Relaxed structures from a DFT study of the aqueous cleavage of the Si-H bond of SiH-H on an edge of a ten-atom cage cut from silicon and capped with H, as on a (100) face (a cluster model of silicon) by HF2⁻; 3 further explicit waters

They can include metastable forms and fragments. Learned potentials proposed many of the starting structures.

The reactants' complex (2 F, 23 H, 3 O and 10 Si atoms, charge -1, singlet), relaxed in B3LYP-D4 in a continuum of water:
38
pbc="F F F"
Si -0.458 -3.208 -2.57
Si 1.24 -1.66 -3.045
Si 0.454 0.506 -2.603
Si -0.178 0.694 -0.351
Si -1.865 -0.865 0.126
Si -1.086 -3.036 -0.316
Si 0.781 -3.478 1.036
Si 2.479 -1.923 0.582
Si 3.096 -2.096 -1.676
Si 1.671 0.237 1.018
H 2.745 1.24 0.775
F -0.498 5.037 0.423
F -2.574 4.375 -0.263
O 0.382 3.748 2.552
O -3.577 2.419 1.364
O -1.516 1.882 3.195
H 0.023 -4.589 -2.856
H -1.636 -2.946 -3.445
H 1.637 -1.772 -4.479
H -0.712 0.806 -3.481
H 1.521 1.5 -2.909
H -0.667 2.074 -0.09
H -2.253 -0.767 1.56
H -3.073 -0.588 -0.7
H -2.162 -4.027 -0.019
H 1.277 -4.859 0.776
H 0.394 -3.396 2.473
H 3.662 -2.203 1.449
H 3.616 -3.465 -1.951
H 4.185 -1.125 -1.979
H 1.271 0.336 2.45
H -1.556 4.697 0.066
H 0.089 4.221 1.732
H 1.272 3.42 2.354
H -2.848 2.208 1.988
H -3.209 3.11 0.773
H -0.78 2.5 2.954
H -1.146 0.994 3.086

The products' complex (2 F, 23 H, 3 O and 10 Si atoms, charge -1, singlet), relaxed in B3LYP-D4 in a continuum of water:
38
pbc="F F F"
Si -1.175 3.591 -1.13
Si -1.966 1.527 -0.335
Si -1.423 -0.102 -1.937
Si 0.906 -0.242 -2.169
Si 1.662 1.835 -2.958
Si 1.158 3.508 -1.388
Si 2.114 3.071 0.713
Si 1.354 1.001 1.516
Si -0.972 1.158 1.76
Si 1.899 -0.652 -0.073
H -2.821 -2.056 0.952
F 3.411 0.131 -0.512
F 0.333 -1.597 0.423
O -0.392 -4.015 -0.663
O -1.101 -5.045 1.883
O -0.092 -2.671 2.835
H -1.54 4.678 -0.177
H -1.817 3.913 -2.437
H -3.45 1.607 -0.18
H -2.024 -1.413 -1.573
H -2.052 0.32 -3.224
H 1.237 -1.293 -3.181
H 0.995 2.196 -4.244
H 3.128 1.813 -3.223
H 1.637 4.83 -1.892
H 3.6 3.102 0.61
H 1.721 4.179 1.633
H 1.975 0.745 2.853
H -1.329 2.315 2.633
H -1.544 -0.056 2.404
H 2.62 -1.907 0.264
H -3.316 -2.541 1.266
H -0.124 -3.125 -0.356
H -0.65 -4.472 0.166
H -0.526 -5.76 2.193
H -0.75 -4.227 2.315
H 0.077 -2.229 1.97
H -0.762 -2.116 3.263

An intermediate (2 F, 23 H, 3 O and 10 Si atoms, charge -1, singlet), relaxed in B3LYP-D4 in a continuum of water:
38
pbc="F F F"
Si -3.217 -2.256 0.797
Si -1.907 -0.636 1.876
Si -2.364 1.475 0.969
Si -1.734 1.465 -1.294
Si -3.277 0.003 -2.294
Si -2.835 -2.163 -1.516
Si -0.564 -2.585 -1.921
Si 0.845 -1.04 -0.846
Si 0.35 -1.105 1.45
Si 0.69 1.111 -1.792
H 0.971 2.343 -0.987
F 4.033 -0.074 3.677
F 2.483 1.075 -2.211
O 1.531 2.847 1.667
O 3.939 1.562 1.896
O 4.442 0.451 -0.522
H -4.661 -2.013 1.08
H -2.891 -3.614 1.319
H -2.165 -0.688 3.347
H -3.799 1.816 1.21
H -1.566 2.476 1.741
H -2.144 2.829 -1.79
H -4.708 0.34 -2.032
H -3.118 -0.006 -3.78
H -3.67 -3.194 -2.203
H -0.314 -2.559 -3.392
H -0.214 -3.957 -1.451
H 2.223 -1.611 -0.972
H 0.684 -2.465 1.965
H 1.208 -0.14 2.191
H 0.395 1.256 -3.248
H 1.267 2.729 0.737
H 0.821 2.422 2.173
H 3.054 2 1.834
H 4.101 1.146 1.007
H 3.976 0.603 2.921
H 3.716 0.673 -1.155
H 4.42 -0.516 -0.454
